Relaxed structures: P63mc ZnO(0001)A on P-3m1 Tm2O2S(0001)

4 cells of ZnO(0001)A on 3 of Tm2O2S(0001), with [2-1-10] along [1-100]; the film is strained by −0.7% and −0.7% in the plane and +0.7% along its normal. The learned potential PET-MAD placed the film on the substrate, for up to three pairs of terminations. DFT then relaxed up to 6 Å on each side of the interface, with the rest of the substrate held and the rest of the film rigid, and the same atoms of each slab alone.

The interface (54 O, 9 S, 18 Tm and 36 Zn atoms), relaxed in r2SCAN+rVV10:
117
Lattice="0 6.418 0 -5.5582 -3.209 0 0 0 56" pbc="T T F"
O -1.853 -1.069 6.698
O -3.706 2.14 6.698
O -0.001 2.14 6.698
Tm -3.707 -2.139 7.319
Tm -1.854 1.07 7.319
Tm -0.002 4.279 7.319
S -3.707 0.001 9.219
S -0.001 0.001 9.219
S -1.854 3.21 9.219
Tm -1.855 -1.07 11.108
Tm -3.708 2.139 11.108
Tm -0.002 2.139 11.108
O -3.705 -2.139 11.727
O -1.853 1.07 11.727
O 0 4.279 11.727
O -1.853 -1.07 13.401
O -3.705 2.139 13.401
O 0 2.139 13.401
Tm -3.705 -2.139 13.966
Tm -1.853 1.07 13.966
Tm 0 4.279 13.966
S -3.705 0 15.801
S 0 0 15.801
S -1.853 3.209 15.801
Tm -1.853 -1.07 17.637
Tm -3.705 2.139 17.637
Tm 0 2.139 17.637
O -3.705 -2.139 18.201
O -1.853 1.07 18.201
O 0 4.279 18.201
O -1.853 -1.07 19.883
O -3.705 2.139 19.876
O 0 2.139 19.874
Tm -3.704 -2.139 20.445
Tm -1.853 1.069 20.445
Tm -0.001 4.279 20.445
S -5.55 -3.2 22.292
S -3.717 0.001 22.292
S -1.847 3.197 22.292
Tm -5.557 -1.07 23.917
Tm -3.704 2.139 23.937
O -5.395 1.007 24.927
O -1.879 1.24 24.927
O -3.839 4.169 24.927
Tm -1.852 5.348 25.819
Zn -4.502 -2.591 26.744
Zn -4.767 0.604 26.744
Zn -1.844 1.986 26.744
O -3.597 -0.88 27.253
O -0.814 0.347 27.253
O -3.704 2.139 27.346
O -1.143 3.741 27.253
Zn -3.672 -1.012 29.216
Zn -0.891 0.478 29.216
Zn -0.991 3.742 29.216
Zn -3.704 2.139 29.306
O -4.597 -2.631 29.882
O -4.685 0.541 29.882
O -1.83 2.088 29.882
O -1.851 5.348 29.915
Zn -4.63 0.535 31.855
Zn -1.851 2.139 31.855
Zn -4.63 3.743 31.855
Zn -1.851 5.348 31.855
O -3.704 -1.07 32.503
O -0.925 0.534 32.503
O -3.704 2.139 32.503
O -0.925 3.743 32.503
Zn -3.704 -1.07 34.474
Zn -0.925 0.534 34.474
Zn -3.704 2.139 34.474
Zn -0.925 3.743 34.474
O -4.63 0.534 35.122
O -1.851 2.139 35.122
O -4.63 3.743 35.122
O -1.851 5.348 35.122
Zn -4.63 0.535 37.093
Zn -1.851 2.139 37.093
Zn -4.63 3.743 37.093
Zn -1.851 5.348 37.093
O -3.704 -1.07 37.74
O -0.925 0.534 37.74
O -3.704 2.139 37.74
O -0.925 3.743 37.74
Zn -3.704 -1.07 39.712
Zn -0.925 0.534 39.712
Zn -3.704 2.139 39.712
Zn -0.925 3.743 39.712
O -4.63 0.534 40.36
O -1.851 2.139 40.36
O -4.63 3.743 40.36
O -1.851 5.348 40.36
Zn -4.63 0.535 42.33
Zn -1.851 2.139 42.33
Zn -4.63 3.743 42.33
Zn -1.851 5.348 42.33
O -3.704 -1.07 42.978
O -0.925 0.534 42.978
O -3.704 2.139 42.978
O -0.925 3.743 42.978
Zn -3.705 2.138 44.912
Zn -3.659 -1.072 44.958
Zn -0.948 0.495 44.958
Zn -0.948 3.78 44.96
O -4.631 -2.673 45.526
O -4.631 0.531 45.524
O -1.851 2.139 45.525
O -1.851 5.347 45.77
Zn -4.564 0.641 47.464
Zn -1.977 2.14 47.466
Zn -4.57 3.636 47.468
Zn -1.851 5.347 47.852
O -3.704 2.14 48.179
O -3.809 -1.069 48.263
O -0.873 0.629 48.261
O -0.871 3.653 48.254
Zn -5.556 -1.067 49.104

The strained slab of P63mc ZnO(0001)A alone (36 O and 36 Zn atoms), relaxed in r2SCAN+rVV10:
72
Lattice="0 6.418 0 -5.5582 -3.209 0 0 0 35.84" pbc="T T F"
Zn -4.644 -2.634 6.864
Zn -4.653 0.499 6.864
Zn -1.805 2.136 6.863
O -3.686 -1.065 7.135
O -0.924 0.523 7.134
O -3.701 2.139 7.131
O -0.932 3.754 7.135
Zn -3.652 -1.07 9.078
Zn -0.945 0.49 9.077
Zn -0.947 3.783 9.078
Zn -3.701 2.137 9.204
O -4.631 -2.667 9.765
O -4.633 0.525 9.766
O -1.838 2.136 9.765
O -1.848 5.346 9.809
Zn -4.627 0.53 11.74
Zn -1.848 2.135 11.74
Zn -4.627 3.739 11.74
Zn -1.848 5.344 11.74
O -3.701 -1.074 12.388
O -0.922 0.53 12.388
O -3.701 2.135 12.388
O -0.922 3.739 12.388
Zn -3.701 -1.074 14.359
Zn -0.922 0.53 14.359
Zn -3.701 2.135 14.359
Zn -0.922 3.739 14.359
O -4.627 0.53 15.008
O -1.848 2.135 15.008
O -4.627 3.739 15.008
O -1.848 5.344 15.008
Zn -4.627 0.53 16.978
Zn -1.848 2.135 16.978
Zn -4.627 3.739 16.978
Zn -1.848 5.344 16.978
O -3.701 -1.074 17.626
O -0.922 0.53 17.626
O -3.701 2.135 17.626
O -0.922 3.739 17.626
Zn -3.701 -1.074 19.597
Zn -0.922 0.53 19.597
Zn -3.701 2.135 19.597
Zn -0.922 3.739 19.597
O -4.627 0.53 20.245
O -1.848 2.135 20.245
O -4.627 3.739 20.245
O -1.848 5.344 20.245
Zn -4.627 0.53 22.216
Zn -1.848 2.135 22.216
Zn -4.627 3.739 22.216
Zn -1.848 5.344 22.216
O -3.701 -1.074 22.863
O -0.922 0.53 22.863
O -3.701 2.135 22.863
O -0.922 3.739 22.863
Zn -3.656 -1.076 24.843
Zn -0.946 0.491 24.844
Zn -3.702 2.133 24.797
Zn -0.945 3.776 24.845
O -4.628 0.527 25.41
O -1.848 2.135 25.41
O -4.628 3.741 25.412
O -1.848 5.343 25.655
Zn -4.561 0.637 27.349
Zn -1.975 2.136 27.352
Zn -4.567 3.632 27.354
Zn -1.848 5.343 27.737
O -3.806 -1.073 28.148
O -0.87 0.625 28.147
O -3.702 2.136 28.064
O -0.868 3.649 28.139
Zn -5.553 -1.071 28.989

The interface (54 O, 9 S, 18 Tm and 36 Zn atoms), relaxed in r2SCAN+rVV10:
117
Lattice="0 6.418 0 -5.5582 -3.209 0 0 0 56" pbc="T T F"
O -1.853 -1.069 7.027
O -3.706 2.14 7.027
O -0.001 2.14 7.027
Tm -3.707 -2.139 7.648
Tm -1.854 1.07 7.648
Tm -0.002 4.279 7.648
S -3.707 0.001 9.547
S -0.001 0.001 9.547
S -1.854 3.21 9.547
Tm -1.855 -1.07 11.437
Tm -3.708 2.139 11.437
Tm -0.002 2.139 11.437
O -3.705 -2.139 12.056
O -1.853 1.07 12.056
O 0 4.279 12.056
O -1.853 -1.07 13.73
O -3.705 2.139 13.73
O 0 2.139 13.73
Tm -3.705 -2.139 14.295
Tm -1.853 1.07 14.295
Tm 0 4.279 14.295
S -3.705 0 16.13
S 0 0 16.13
S -1.853 3.209 16.13
Tm -1.853 -1.07 17.965
Tm -3.705 2.139 17.965
Tm 0 2.139 17.965
O -3.705 -2.139 18.53
O -1.853 1.07 18.53
O 0 4.279 18.53
O -1.854 -1.07 20.207
O -3.705 2.138 20.207
O 0 2.14 20.207
Tm -1.863 1.075 20.77
Tm -3.695 4.284 20.77
Tm 0 4.266 20.77
S 0 6.417 22.52
S -3.706 -0.001 22.676
S -1.853 3.208 22.668
Tm -0.006 1.949 24.488
Tm -3.865 2.237 24.488
Tm -1.687 5.436 24.489
O -2.191 1.279 25.307
O -0.016 3.877 25.308
O -3.351 4.461 25.307
O 0 6.416 25.448
Zn -2.589 1.497 27.238
Zn -0.007 3.419 27.239
Zn -2.962 4.694 27.238
Zn 0.001 6.413 27.36
O -4.781 -1.493 27.934
O -1.879 -0.194 27.933
O -4.455 1.67 27.934
O -1.853 3.203 27.903
Zn -4.673 -1.575 29.894
Zn -1.863 -0.061 29.893
Zn -4.58 1.616 29.894
Zn -1.852 3.202 29.866
O -2.732 1.578 30.546
O -0.006 3.253 30.547
O -2.819 4.776 30.546
O 0 6.411 30.534
Zn -2.779 1.598 32.504
Zn 0.001 3.202 32.504
Zn -2.779 4.807 32.504
Zn 0.001 6.411 32.504
O -4.631 -1.611 33.152
O -1.853 -0.007 33.152
O -4.631 1.597 33.152
O -1.853 3.202 33.152
Zn -4.632 -1.611 35.123
Zn -1.853 -0.007 35.123
Zn -4.632 1.598 35.123
Zn -1.853 3.202 35.123
O -2.779 1.597 35.771
O 0.001 3.202 35.771
O -2.779 4.806 35.771
O 0.001 6.411 35.771
Zn -2.779 1.598 37.742
Zn 0.001 3.202 37.742
Zn -2.779 4.807 37.742
Zn 0.001 6.411 37.742
O -4.631 -1.611 38.389
O -1.853 -0.007 38.389
O -4.631 1.597 38.389
O -1.853 3.202 38.389
Zn -4.632 -1.611 40.361
Zn -1.853 -0.007 40.361
Zn -4.632 1.598 40.361
Zn -1.853 3.202 40.361
O -2.779 1.597 41.009
O 0.001 3.202 41.009
O -2.779 4.806 41.009
O 0.001 6.411 41.009
Zn -2.779 1.598 42.98
Zn 0.001 3.202 42.98
Zn -2.779 4.807 42.98
Zn 0.001 6.411 42.98
O -4.631 -1.611 43.627
O -1.853 -0.007 43.627
O -4.631 1.597 43.627
O -1.853 3.202 43.627
Zn -4.642 -1.596 45.595
Zn -1.855 -0.01 45.59
Zn -4.642 1.58 45.595
Zn -1.833 3.201 45.596
O -5.557 -0.006 46.212
O -0.013 -0.007 46.252
O -2.772 1.586 46.252
O -2.774 4.816 46.257
Zn -2.911 1.825 48.192
Zn -5.295 3.202 48.192
Zn -2.913 4.578 48.199
Zn -5.558 -0.005 48.259
O -4.651 -1.582 48.787
O -4.647 1.571 48.788
O -1.822 3.203 48.783

The strained slab of P63mc ZnO(0001)A alone (36 O and 36 Zn atoms), relaxed in r2SCAN+rVV10:
72
Lattice="0 6.418 0 -5.5582 -3.209 0 0 0 35.84" pbc="T T F"
O -0.926 1.591 6.548
Zn -0.088 0.14 7.596
Zn -2.601 1.59 7.596
Zn -0.088 3.041 7.596
O -4.631 1.59 8.031
Zn -2.779 4.799 8.259
O -4.617 -1.619 8.523
O -1.859 -0.027 8.523
O -1.859 3.207 8.524
Zn -4.631 1.589 10.114
Zn -4.664 -1.62 10.468
Zn -1.835 0.013 10.467
Zn -1.835 3.164 10.468
O -5.524 0.042 11.018
O -2.845 1.589 11.018
O -5.524 3.135 11.018
O -2.778 4.798 11.052
Zn -5.557 -0.018 12.992
Zn -2.778 1.587 12.992
Zn -5.557 3.192 12.992
Zn -2.778 4.796 12.992
O -4.631 -1.622 13.64
O -1.852 -0.018 13.64
O -4.631 1.587 13.64
O -1.852 3.191 13.64
Zn -4.631 -1.622 15.611
Zn -1.852 -0.018 15.611
Zn -4.631 1.587 15.611
Zn -1.852 3.191 15.611
O -5.557 -0.018 16.259
O -2.778 1.587 16.259
O -5.557 3.191 16.259
O -2.778 4.796 16.259
Zn -5.557 -0.018 18.23
Zn -2.778 1.587 18.23
Zn -5.557 3.192 18.23
Zn -2.778 4.796 18.23
O -4.631 -1.622 18.878
O -1.852 -0.018 18.878
O -4.631 1.587 18.878
O -1.852 3.191 18.878
Zn -4.631 -1.622 20.849
Zn -1.852 -0.018 20.849
Zn -4.631 1.587 20.849
Zn -1.852 3.191 20.849
O -5.557 -0.018 21.497
O -2.778 1.587 21.497
O -5.557 3.191 21.497
O -2.778 4.796 21.497
Zn -5.557 -0.018 23.468
Zn -2.778 1.587 23.468
Zn -5.557 3.192 23.468
Zn -2.778 4.796 23.468
O -4.631 -1.622 24.115
O -1.852 -0.018 24.115
O -4.631 1.587 24.115
O -1.852 3.191 24.115
Zn -4.641 -1.606 26.083
Zn -1.854 -0.021 26.078
Zn -4.641 1.57 26.083
Zn -1.833 3.191 26.084
O -5.557 -0.017 26.701
O -2.772 1.576 26.741
O -2.773 4.805 26.745
O -0.012 6.401 26.74
Zn -5.557 -0.015 28.747
Zn -2.91 1.815 28.68
Zn -5.295 3.192 28.68
Zn -2.913 4.567 28.688
O -4.65 -1.593 29.275
O -4.646 1.56 29.276
O -1.821 3.192 29.271
